Relaxed surfaces of PbTi2O6 (Pbcn)

Miller indices refer to the conventional cell with roughly a = 14.1 Å, b = 5.7 Å, c = 5.1 Å. A slab's termination, or an adsorbate's site, needn't be the most stable one. Unless it was free, the lattice is the bulk crystal's, which may come from another functional.

A (311) slab (96 O, 16 Pb and 32 Ti atoms), relaxed in r2SCAN:
144
Lattice="7.6031 0 0 2.5184 18.0947 0 0 0 26.2397" pbc="T T F"
O 9.614 14.581 7.327
O 2.766 2.581 7.477
O 4.158 4.936 7.704
O 6.056 8.473 7.754
O 3.307 7.921 7.928
O 6.393 13.697 7.872
O 2.923 17.204 7.895
O 7.578 1.795 7.958
O 7.047 10.909 7.954
O 1.001 4.559 8.336
O 7.771 16.954 8.316
Ti 4.242 3.193 8.399
Ti 6.778 0.186 8.482
Pb 2.544 6.069 8.482
O 8.229 7.295 8.481
Ti 5.753 12.127 8.526
Pb 3.637 15.226 8.475
O 4.857 1.279 8.592
Ti 7.5 9.291 8.624
O 4.313 10.596 8.567
Ti 1.379 2.658 8.661
O 3.951 13.017 8.674
Pb 8.009 14.809 8.651
Pb 6.791 5.823 8.89
Ti 4.623 8.704 8.854
Ti 2.728 11.597 9.209
O 5.362 16.185 9.216
Ti 6.3 17.941 9.167
O 5.986 3.921 9.284
O 1.672 9.987 9.408
O 2.165 0.83 9.549
O 8.864 12.79 9.47
O 5.137 6.888 9.723
O 3.12 3.422 9.79
O 6.475 9.258 10.12
O 2.215 15.42 10.097
O 7.023 0.222 10.341
O 6.123 12.201 10.32
O 0.738 2.603 10.612
O 2.673 6.14 10.642
O 7.177 14.78 10.714
O 3.706 8.639 10.777
O 6.804 17.597 10.888
O 7.581 5.621 10.957
O 3.113 11.442 10.975
Ti 1.238 0.756 11.204
Ti 2.255 9.584 11.349
O 4.458 14.545 11.34
Pb 6.721 3.682 11.398
Pb 8.013 12.774 11.429
Ti 5.828 15.877 11.367
O 5.24 2.127 11.516
Ti 4.432 6.819 11.49
O 8.591 8.193 11.619
O 4.058 17.001 11.59
O 4.895 4.992 11.756
Ti 2.72 15.583 11.823
Ti 5.838 0.373 11.873
Pb 3.426 3.444 11.87
O 8.169 10.677 11.854
Pb 4.738 12.542 11.91
Ti 1.352 6.352 11.987
Ti 6.834 9.295 11.972
O 2.587 1.512 12.294
O 2.015 13.801 12.341
O 5.83 7.644 12.4
O 5.44 10.474 12.443
O 8.89 16.569 12.529
O 7.454 0.99 12.688
O 1.778 4.498 12.658
O 3.117 6.872 13.047
O 6.568 13.062 13.009
O 2.698 9.764 13.23
O 6.149 15.954 13.193
O 4.969 0.234 13.582
O 6.896 3.742 13.552
O 7.979 6.257 13.711
O 3.826 12.352 13.796
O 3.436 15.182 13.84
O 4.16 3.219 13.946
O 7.251 9.025 13.899
Pb 4.528 10.284 14.329
Ti 2.432 13.531 14.268
Ti 7.914 16.474 14.253
Pb 3.322 1.287 14.37
Ti 0.91 4.358 14.367
Ti 6.546 7.243 14.417
O 8.7 12.149 14.386
O 4.371 17.835 14.484
O 5.208 5.825 14.65
O 8.278 14.633 14.621
O 1.508 2.605 14.723
Ti 4.834 16.007 14.75
Pb 7.63 1.05 14.842
Pb 8.856 10.052 14.811
Ti 3.438 6.949 14.872
O 4.808 8.281 14.9
Ti 7.012 13.242 14.891
Ti 5.51 3.975 15.035
O 6.153 11.384 15.265
O 9.288 17.205 15.282
O 2.462 5.229 15.352
O 2.089 8.046 15.525
O 5.56 14.187 15.463
O 6.009 2.128 15.628
O 6.593 16.686 15.597
O 7.328 4.509 15.899
O 3.144 10.625 15.92
O 7.051 7.406 16.142
O 2.791 13.569 16.12
O 3.628 1.31 16.449
O 4.129 15.938 16.516
O 4.583 3.902 16.691
O 8.005 10.036 16.77
O 7.594 12.839 16.832
O 0.762 0.811 16.956
O 3.905 6.641 17.024
Ti 6.538 11.229 17.03
Ti 2.966 4.885 17.073
Pb 2.475 17.003 17.35
Ti 4.644 14.122 17.386
Ti 5.368 2.073 17.579
O 1.891 3.453 17.647
Pb 1.258 8.017 17.589
O 5.316 9.809 17.566
Ti 9.37 13.535 17.616
Ti 3.514 10.699 17.714
O 4.953 12.231 17.673
Ti 2.505 1.538 17.841
Ti 7.573 4.545 17.758
Pb 5.629 7.6 17.764
O 8.64 15.531 17.759
Pb 6.722 16.757 17.758
O 5.746 0.172 17.903
O 1.495 5.872 17.923
O 6.773 2.936 18.281
O 6.343 5.622 18.344
O 2.22 11.917 18.286
O 5.959 14.905 18.311
O 2.873 9.129 18.368
O 3.21 14.353 18.486
O 5.109 17.89 18.536
O 3.982 2.15 18.763
O 7.255 8.245 18.912

A (110) slab (48 O, 8 Pb and 16 Ti atoms), relaxed in r2SCAN:
72
Lattice="5.0648 0 0 0 15.2037 0 0 0 24.8953" pbc="T T F"
O 4.871 6.879 7.306
O 2.726 14.481 7.306
O 1.992 1.9 8.07
O 0.54 9.502 8.07
O 2.795 4.587 8.155
O 4.802 12.189 8.155
Ti 3.357 0.712 8.281
Ti 4.24 8.314 8.281
Pb 1.288 5.958 8.423
Pb 1.245 13.56 8.423
O 0.082 0.079 8.675
O 2.451 7.681 8.675
O 4.42 2.415 9.109
O 3.177 10.017 9.109
Ti 1.016 1.655 9.617
Ti 1.517 9.257 9.617
Ti 3.492 3.948 9.708
Ti 4.106 11.55 9.708
O 0.022 5.036 9.819
O 2.511 12.638 9.819
O 2.596 0.275 9.872
O 5.001 7.877 9.872
O 1.872 3.118 10.471
O 0.66 10.72 10.471
O 2.55 5.505 10.698
O 5.047 13.107 10.698
O 0.368 0.864 11.343
O 2.164 8.466 11.343
Pb 3.747 7.099 11.516
Pb 3.85 14.701 11.516
Ti 1.032 4.584 11.616
Ti 1.5 12.186 11.616
O 4.404 3.655 11.758
O 3.194 11.257 11.758
O 0.425 6.246 12.288
O 2.107 13.848 12.288
O 2.958 1.356 12.608
O 4.639 8.958 12.608
O 1.871 3.947 13.138
O 0.661 11.549 13.138
Ti 3.564 3.018 13.279
Ti 4.033 10.62 13.279
Pb 1.215 0.502 13.379
Pb 1.318 8.104 13.379
O 2.901 6.738 13.552
O 4.696 14.34 13.552
O 0.018 2.097 14.198
O 2.515 9.699 14.198
O 4.405 4.484 14.424
O 3.193 12.086 14.424
O 0.064 7.327 15.023
O 2.469 14.929 15.023
O 2.554 2.566 15.076
O 5.043 10.167 15.076
Ti 0.959 3.654 15.187
Ti 1.573 11.255 15.187
Ti 3.548 5.946 15.278
Ti 4.049 13.548 15.278
O 1.887 5.186 15.786
O 0.645 12.788 15.786
O 2.614 7.523 16.22
O 4.983 15.125 16.22
Pb 3.82 1.644 16.472
Pb 3.777 9.246 16.472
Ti 0.825 6.89 16.614
Ti 1.707 14.492 16.614
O 0.263 3.015 16.741
O 2.27 10.617 16.741
O 4.525 5.702 16.826
O 3.072 13.303 16.826
O 2.339 0.723 17.589
O 0.194 8.325 17.589

A (010) slab (48 O, 8 Pb and 16 Ti atoms), relaxed in r2SCAN:
72
Lattice="5.0648 0 0 0 14.1066 0 0 0 25.0198" pbc="T T F"
O 2.527 1.329 7.319
O 0.006 12.778 7.319
O 2.801 5.748 7.433
O 4.796 8.359 7.433
O 4.789 3.465 7.564
O 2.809 10.641 7.564
Ti 1.218 2.394 8.061
Pb 1.266 7.053 8.065
Ti 1.315 11.712 8.061
Pb 3.799 0 8.432
Ti 3.731 4.599 8.578
Ti 3.866 9.507 8.578
O 0.39 1.165 9.106
O 2.104 3.588 9.062
O 0.428 10.519 9.062
O 2.143 12.941 9.106
O 0.139 5.688 9.162
O 2.393 8.418 9.162
O 2.691 5.713 10.154
O 4.906 8.394 10.154
O 2.964 1.187 10.3
O 4.633 12.92 10.3
O 4.56 3.631 10.379
O 3.037 10.476 10.379
Ti 1.168 4.65 10.684
Ti 1.365 9.456 10.684
Pb 1.266 0 10.888
Pb 3.799 7.053 11.344
Ti 3.672 2.44 11.498
Ti 3.926 11.666 11.498
O 1.997 3.437 11.819
O 0.536 10.67 11.819
O 0.472 5.88 11.879
O 2.06 8.226 11.879
O 0.137 1.367 12.028
O 2.396 12.74 12.028
O 2.669 1.367 12.992
O 4.928 12.74 12.992
O 3.005 5.88 13.141
O 4.593 8.226 13.141
O 4.529 3.437 13.201
O 3.068 10.67 13.201
Ti 1.139 2.44 13.522
Ti 1.393 11.666 13.522
Pb 1.266 7.053 13.675
Pb 3.799 0 14.132
Ti 3.7 4.65 14.336
Ti 3.897 9.456 14.336
O 2.028 3.631 14.641
O 0.505 10.476 14.641
O 0.432 1.187 14.72
O 2.101 12.92 14.72
O 0.159 5.713 14.866
O 2.373 8.394 14.866
O 2.922 1.165 15.914
O 2.672 5.688 15.858
O 4.925 8.418 15.858
O 4.675 12.941 15.914
O 4.636 3.588 15.957
O 2.961 10.519 15.957
Ti 1.199 4.599 16.441
Ti 1.333 9.507 16.441
Pb 1.266 0 16.587
Ti 3.75 2.394 16.959
Pb 3.799 7.053 16.955
Ti 3.847 11.712 16.959
O 2.256 3.465 17.456
O 0.276 10.641 17.456
O 0.269 5.748 17.586
O 2.264 8.359 17.586
O 5.059 1.329 17.701
O 2.538 12.778 17.701

A (021) slab (120 O, 20 Pb and 40 Ti atoms), relaxed in r2SCAN:
180
Lattice="11.6087 0 0 0 14.1066 0 0 0 26.3928" pbc="T T F"
O 6.756 0.619 7.047
O 0.952 6.434 7.047
O 9.669 1.21 7.345
O 3.569 1.586 7.344
O 9.373 5.467 7.344
O 3.864 5.844 7.345
O 6.756 10.331 7.388
O 9.622 10.473 7.434
O 3.818 10.687 7.434
O 0.952 10.829 7.388
O 0.804 1.842 7.458
O 6.608 5.212 7.458
Pb 4.989 0.145 7.927
Pb 10.793 6.909 7.927
Ti 10.818 2.276 8.231
Ti 5.014 4.777 8.231
Ti 5.21 9.74 8.184
Ti 11.014 11.42 8.184
Ti 8.221 9.664 8.343
Ti 2.416 11.496 8.343
Pb 8.292 0.059 8.445
Ti 2.32 2.312 8.428
Ti 8.124 4.741 8.428
Pb 2.488 6.994 8.445
O 6.658 8.367 8.682
O 0.853 12.793 8.682
O 9.444 8.161 8.898
O 3.64 12.999 8.898
O 3.971 8.408 9.029
O 9.775 12.752 9.029
O 9.392 3.371 9.133
O 6.507 3.452 9.123
O 0.702 3.601 9.123
O 3.588 3.682 9.133
O 0.795 8.292 9.054
O 6.6 12.868 9.054
O 10.755 1.363 9.84
O 4.95 5.69 9.84
O 5.157 1.141 9.856
O 2.257 1.168 9.861
O 8.061 5.885 9.861
O 10.962 5.913 9.856
O 2.329 10.497 9.868
O 5.221 10.513 9.874
O 11.026 10.647 9.874
O 8.133 10.663 9.868
O 7.948 1.303 10.17
O 2.144 5.75 10.17
Pb 6.397 7.174 10.349
Pb 0.593 13.986 10.349
Ti 0.775 9.376 10.49
Ti 6.579 11.784 10.49
Ti 6.399 2.416 10.553
Ti 0.595 4.637 10.553
Ti 9.454 2.492 10.908
Ti 3.65 4.562 10.908
Ti 3.823 9.484 10.903
Ti 9.627 11.676 10.903
Pb 9.634 7.059 11.036
Pb 3.83 14.1 11.036
O 2.29 8.437 11.312
O 8.094 12.723 11.312
O 7.967 8.277 11.488
O 2.162 12.882 11.488
O 4.982 3.412 11.598
O 7.906 3.419 11.594
O 2.101 3.634 11.594
O 10.787 3.641 11.598
O 5.055 8.27 11.589
O 11.166 8.426 11.593
O 5.362 12.734 11.593
O 10.859 12.89 11.589
O 0.75 1.138 12.286
O 6.554 5.915 12.286
O 9.524 10.485 12.313
O 3.72 10.675 12.313
O 9.506 1.175 12.358
O 6.22 1.34 12.362
O 0.415 5.714 12.362
O 3.702 5.878 12.358
O 0.819 10.467 12.364
O 6.624 10.693 12.364
O 3.499 1.369 12.63
O 9.304 5.685 12.63
Pb 7.787 0.036 12.889
Pb 1.982 7.018 12.889
Ti 1.911 2.393 13.02
Ti 7.716 4.661 13.02
Ti 7.92 9.505 12.986
Ti 2.116 11.655 12.986
Ti 5.074 2.452 13.406
Ti 10.878 4.601 13.406
Ti 11.082 9.446 13.373
Ti 5.278 11.714 13.373
Pb 5.207 7.089 13.504
Pb 11.011 14.071 13.504
O 9.495 8.422 13.763
O 3.69 12.738 13.763
O 0.566 3.413 14.029
O 6.37 3.64 14.029
O 3.487 8.228 14.035
O 6.774 8.393 14.031
O 0.97 12.767 14.031
O 9.292 12.932 14.035
O 3.469 3.432 14.08
O 9.274 3.622 14.08
O 0.635 8.191 14.107
O 6.44 12.968 14.107
O 7.939 1.217 14.804
O 1.827 1.372 14.799
O 7.632 5.681 14.799
O 2.134 5.836 14.804
O 5.088 10.473 14.798
O 8.011 10.465 14.794
O 2.207 10.694 14.794
O 10.892 10.687 14.798
O 5.027 1.224 14.905
O 10.832 5.829 14.905
O 10.704 1.384 15.08
O 4.899 5.669 15.08
Pb 3.36 0.006 15.357
Pb 9.164 7.047 15.357
Ti 9.171 2.43 15.49
Ti 3.367 4.623 15.49
Ti 3.539 9.545 15.485
Ti 9.344 11.615 15.485
Ti 6.594 9.47 15.839
Ti 0.79 11.69 15.839
Ti 0.61 2.323 15.903
Ti 6.415 4.731 15.903
Pb 6.597 0.12 16.043
Pb 0.792 6.933 16.043
O 5.045 8.357 16.223
O 10.85 12.803 16.223
O 10.665 3.444 16.525
O 7.773 3.46 16.519
O 1.968 3.593 16.519
O 4.861 3.609 16.525
O 7.836 8.194 16.537
O 10.737 8.222 16.532
O 4.933 12.938 16.532
O 2.032 12.966 16.537
O 2.239 8.416 16.553
O 8.043 12.744 16.553
O 0.59 1.238 17.339
O 6.394 5.815 17.339
O 3.601 10.424 17.26
O 6.487 10.505 17.27
O 0.683 10.655 17.27
O 9.406 10.736 17.26
O 9.023 1.355 17.364
O 3.219 5.699 17.364
O 3.55 1.108 17.495
O 9.354 5.945 17.495
O 6.336 1.314 17.71
O 0.532 5.739 17.71
Pb 4.702 7.113 17.948
Pb 10.506 14.047 17.948
Ti 10.674 9.365 17.965
Ti 4.869 11.795 17.965
Ti 4.773 2.611 18.05
Ti 10.577 4.442 18.05
Ti 7.784 2.687 18.208
Ti 1.98 4.366 18.208
Ti 2.175 9.33 18.162
Ti 7.98 11.83 18.162
Pb 8.005 7.198 18.465
Pb 2.201 13.962 18.465
O 0.581 8.895 18.935
O 6.385 12.265 18.935
O 6.237 3.278 19.005
O 3.371 3.419 18.959
O 9.176 3.634 18.959
O 0.433 3.776 19.005
O 3.325 8.263 19.047
O 9.425 8.639 19.049
O 3.621 12.52 19.049
O 9.129 12.897 19.047
O 6.237 7.672 19.346
O 0.433 13.488 19.346

A (310) slab (72 O, 12 Pb and 24 Ti atoms), relaxed in r2SCAN:
108
Lattice="5.0648 0 0 0 22.0997 0 0 0 24.5878" pbc="T T F"
O 2.181 2.443 7.31
O 0.352 13.493 7.31
O 0.436 6.237 7.512
O 2.096 17.287 7.512
O 2.422 9.798 7.671
O 0.11 20.848 7.671
Pb 3.755 1.472 8.082
O 4.66 3.592 8.095
Pb 3.842 12.522 8.082
O 2.937 14.642 8.095
O 3.097 7.19 8.219
O 4.851 10.591 8.176
O 4.5 18.24 8.219
O 2.746 21.641 8.176
Ti 4.096 5.386 8.285
Ti 3.501 16.436 8.285
Ti 3.8 8.958 8.498
Ti 3.797 20.008 8.498
O 0.446 0.999 9.03
O 2.332 4.948 9
Ti 1.42 6.709 9.014
O 2.086 12.049 9.03
O 0.2 15.998 9
Ti 1.112 17.759 9.014
O 0.565 8.429 9.098
Ti 1.369 10.226 9.146
O 1.967 19.479 9.098
Ti 1.164 21.276 9.146
Pb 1.321 3.102 9.249
Pb 1.212 14.152 9.249
O 4.89 5.725 9.872
O 2.707 16.775 9.872
O 2.975 2.012 10.056
O 3.06 9.48 10.062
O 4.622 13.062 10.056
O 4.538 20.53 10.062
O 2.107 6.894 10.906
O 0.426 17.944 10.906
O 0.554 10.491 11.032
O 1.978 21.54 11.032
O 0.205 3.167 11.127
O 2.328 14.217 11.127
Pb 3.745 5.848 11.719
Pb 3.852 16.898 11.719
Ti 3.651 2.247 11.824
O 2.709 4.006 11.819
O 4.595 7.966 11.844
Ti 4.009 9.754 11.792
Ti 3.946 13.297 11.824
O 4.889 15.056 11.819
O 3.002 19.016 11.844
Ti 3.588 20.804 11.792
O 4.517 0.552 11.906
O 3.08 11.602 11.906
O 1.985 1.767 12.682
O 0.47 5.404 12.743
O 0.548 12.817 12.682
O 2.062 16.454 12.743
Ti 1.119 0.073 12.764
Ti 1.055 3.615 12.796
O 2.356 9.364 12.769
Ti 1.413 11.123 12.764
Ti 1.477 14.665 12.796
O 0.176 20.414 12.769
Pb 1.32 7.522 12.869
Pb 1.212 18.572 12.869
O 4.86 10.203 13.461
O 2.737 21.253 13.461
O 4.51 2.879 13.556
O 3.087 13.929 13.556
O 2.958 6.476 13.681
O 4.639 17.526 13.681
O 0.443 0.307 14.532
O 2.005 3.89 14.526
O 2.089 11.357 14.532
O 0.527 14.94 14.526
O 0.175 7.645 14.716
O 2.357 18.694 14.716
Pb 3.744 10.268 15.339
Pb 3.853 21.317 15.339
Ti 3.696 3.143 15.442
Ti 3.901 14.193 15.442
O 4.5 4.94 15.489
O 3.098 15.99 15.489
O 2.978 1.32 15.558
Ti 3.644 6.66 15.574
O 2.732 8.421 15.588
O 4.619 12.37 15.558
Ti 3.953 17.71 15.574
O 4.865 19.471 15.588
Ti 1.265 4.411 16.09
Ti 1.267 15.461 16.09
Ti 0.968 7.983 16.303
Ti 1.564 19.033 16.303
O 0.213 2.778 16.412
O 1.967 6.18 16.369
O 2.319 13.828 16.412
O 0.565 17.23 16.369
Pb 1.222 0.847 16.506
O 0.404 9.778 16.493
Pb 1.31 11.897 16.506
O 2.128 20.828 16.493
O 2.642 3.572 16.916
O 4.955 14.621 16.916
O 4.629 7.133 17.076
O 2.968 18.182 17.076
O 2.884 10.926 17.277
O 4.713 21.976 17.277
